Relaxed surfaces of Hg2Pd2Cu3 (Cmcm)

Miller indices refer to the conventional cell with roughly a = 3.0 Å, b = 47.5 Å, c = 3.0 Å. A slab's termination, or an adsorbate's site, needn't be the most stable one. Unless it was free, the lattice is the bulk crystal's, which may come from another functional.

A (010) slab (6 Cu, 4 Hg and 4 Pd atoms), relaxed in r2SCAN:
14
Lattice="2.9886 0 0 0 2.9999 0 0 0 35.3826" pbc="T T F"
Hg 2.241 0 7.12
Pd 0.747 1.5 9.074
Hg 2.241 0 11.014
Pd 0.747 1.5 12.943
Cu 2.241 0 14.455
Cu 0.747 1.5 15.731
Cu 2.241 0 17.044
Cu 0.747 1.5 18.339
Cu 2.241 0 19.651
Cu 0.747 1.5 20.927
Pd 2.241 0 22.44
Hg 0.747 1.5 24.369
Pd 2.241 0 26.309
Hg 0.747 1.5 28.262

A (010) slab (6 Cu, 4 Hg and 4 Pd atoms), relaxed in RPBE:
14
Lattice="3.0593 0 0 0 3.076 0 0 0 35.8401" pbc="T T F"
Hg 2.294 0 7.13
Pd 0.765 1.538 9.126
Hg 2.294 0 11.099
Pd 0.765 1.538 13.052
Cu 2.294 0 14.589
Cu 0.765 1.538 15.908
Cu 2.294 0 17.254
Cu 0.765 1.538 18.586
Cu 2.294 0 19.932
Cu 0.765 1.538 21.251
Pd 2.294 0 22.788
Hg 0.765 1.538 24.741
Pd 2.294 0 26.714
Hg 0.765 1.538 28.71

A (010) slab with O added as an adsorbate (24 Cu, 16 Hg, 1 O and 16 Pd atoms), relaxed in RPBE with the first 48 atoms held:
57
Lattice="0 6.1521 0 -6.1185 -3.076 0 0 0 35.8401" pbc="T T F"
Hg -3.824 0 5.88
Hg -0.765 0 5.88
Hg -3.824 3.076 5.88
Hg -0.765 3.076 5.88
Pd -5.354 -1.538 7.876
Pd -5.354 1.538 7.876
Pd -2.294 1.538 7.876
Pd -2.294 4.614 7.876
Hg -3.824 0 9.849
Hg -0.765 0 9.849
Hg -3.824 3.076 9.849
Hg -0.765 3.076 9.849
Pd -5.354 -1.538 11.802
Pd -5.354 1.538 11.802
Pd -2.294 1.538 11.802
Pd -2.294 4.614 11.802
Cu -3.824 0 13.339
Cu -0.765 0 13.339
Cu -3.824 3.076 13.339
Cu -0.765 3.076 13.339
Cu -5.354 -1.538 14.658
Cu -5.354 1.538 14.658
Cu -2.294 1.538 14.658
Cu -2.294 4.614 14.658
Cu -3.824 0 16.004
Cu -0.765 0 16.004
Cu -3.824 3.076 16.004
Cu -0.765 3.076 16.004
Cu -5.354 -1.538 17.336
Cu -5.354 1.538 17.336
Cu -2.294 1.538 17.336
Cu -2.294 4.614 17.336
Cu -3.824 0 18.682
Cu -0.765 0 18.682
Cu -3.824 3.076 18.682
Cu -0.765 3.076 18.682
Cu -5.354 -1.538 20.001
Cu -5.354 1.538 20.001
Cu -2.294 1.538 20.001
Cu -2.294 4.614 20.001
Pd -3.824 0 21.538
Pd -0.765 0 21.538
Pd -3.824 3.076 21.538
Pd -0.765 3.076 21.538
Hg -5.354 -1.538 23.491
Hg -5.354 1.538 23.491
Hg -2.294 1.538 23.491
Hg -2.294 4.614 23.491
Pd -0.751 0 25.402
Pd -3.836 3.076 25.404
Pd -3.874 0 25.504
Pd -0.719 3.076 25.498
Hg -2.291 1.538 27.354
Hg -2.291 4.614 27.354
Hg -5.348 -1.451 27.509
Hg -5.349 1.451 27.508
O -5.397 3.077 28.864

A (010) slab with O2H added as an adsorbate (24 Cu, 1 H, 16 Hg, 2 O and 16 Pd atoms), relaxed in RPBE with the first 48 atoms held:
59
Lattice="0 6.1521 0 -6.1185 -3.076 0 0 0 35.8401" pbc="T T F"
Hg -3.824 0 5.88
Hg -0.765 0 5.88
Hg -3.824 3.076 5.88
Hg -0.765 3.076 5.88
Pd -5.354 -1.538 7.876
Pd -5.354 1.538 7.876
Pd -2.294 1.538 7.876
Pd -2.294 4.614 7.876
Hg -3.824 0 9.849
Hg -0.765 0 9.849
Hg -3.824 3.076 9.849
Hg -0.765 3.076 9.849
Pd -5.354 -1.538 11.802
Pd -5.354 1.538 11.802
Pd -2.294 1.538 11.802
Pd -2.294 4.614 11.802
Cu -3.824 0 13.339
Cu -0.765 0 13.339
Cu -3.824 3.076 13.339
Cu -0.765 3.076 13.339
Cu -5.354 -1.538 14.658
Cu -5.354 1.538 14.658
Cu -2.294 1.538 14.658
Cu -2.294 4.614 14.658
Cu -3.824 0 16.004
Cu -0.765 0 16.004
Cu -3.824 3.076 16.004
Cu -0.765 3.076 16.004
Cu -5.354 -1.538 17.336
Cu -5.354 1.538 17.336
Cu -2.294 1.538 17.336
Cu -2.294 4.614 17.336
Cu -3.824 0 18.682
Cu -0.765 0 18.682
Cu -3.824 3.076 18.682
Cu -0.765 3.076 18.682
Cu -5.354 -1.538 20.001
Cu -5.354 1.538 20.001
Cu -2.294 1.538 20.001
Cu -2.294 4.614 20.001
Pd -3.824 0 21.538
Pd -0.765 0 21.538
Pd -3.824 3.076 21.538
Pd -0.765 3.076 21.538
Hg -5.354 -1.538 23.491
Hg -5.354 1.538 23.491
Hg -2.294 1.538 23.491
Hg -2.294 4.614 23.491
Pd -3.833 -0.002 25.477
Pd -0.765 -0.035 25.452
Pd -3.815 3.074 25.477
Pd -0.765 3.118 25.453
Hg -5.394 -1.544 27.397
Hg -5.271 1.532 27.441
Hg -2.255 1.532 27.397
Hg -2.377 4.608 27.443
O -0.764 4.824 29.22
O -0.773 3.733 30.211
H -0.761 4.261 31.033

A (010) slab with O2H added as an adsorbate (24 Cu, 1 H, 16 Hg, 2 O and 16 Pd atoms), relaxed in RPBE with the first 48 atoms held:
59
Lattice="0 6.1521 0 -6.1185 -3.076 0 0 0 35.8401" pbc="T T F"
Hg -3.824 0 5.88
Hg -0.765 0 5.88
Hg -3.824 3.076 5.88
Hg -0.765 3.076 5.88
Pd -5.354 -1.538 7.876
Pd -5.354 1.538 7.876
Pd -2.294 1.538 7.876
Pd -2.294 4.614 7.876
Hg -3.824 0 9.849
Hg -0.765 0 9.849
Hg -3.824 3.076 9.849
Hg -0.765 3.076 9.849
Pd -5.354 -1.538 11.802
Pd -5.354 1.538 11.802
Pd -2.294 1.538 11.802
Pd -2.294 4.614 11.802
Cu -3.824 0 13.339
Cu -0.765 0 13.339
Cu -3.824 3.076 13.339
Cu -0.765 3.076 13.339
Cu -5.354 -1.538 14.658
Cu -5.354 1.538 14.658
Cu -2.294 1.538 14.658
Cu -2.294 4.614 14.658
Cu -3.824 0 16.004
Cu -0.765 0 16.004
Cu -3.824 3.076 16.004
Cu -0.765 3.076 16.004
Cu -5.354 -1.538 17.336
Cu -5.354 1.538 17.336
Cu -2.294 1.538 17.336
Cu -2.294 4.614 17.336
Cu -3.824 0 18.682
Cu -0.765 0 18.682
Cu -3.824 3.076 18.682
Cu -0.765 3.076 18.682
Cu -5.354 -1.538 20.001
Cu -5.354 1.538 20.001
Cu -2.294 1.538 20.001
Cu -2.294 4.614 20.001
Pd -3.824 0 21.538
Pd -0.765 0 21.538
Pd -3.824 3.076 21.538
Pd -0.765 3.076 21.538
Hg -5.354 -1.538 23.491
Hg -5.354 1.538 23.491
Hg -2.294 1.538 23.491
Hg -2.294 4.614 23.491
Pd -3.827 -0.001 25.471
Pd -0.764 0.038 25.45
Pd -0.764 3.028 25.46
Pd -3.818 3.075 25.471
Hg -5.255 -1.52 27.446
Hg -5.395 1.545 27.398
Hg -2.386 1.555 27.448
Hg -2.248 4.621 27.399
O -0.753 1.081 29.156
O -0.74 1.524 30.543
H -0.748 2.499 30.462
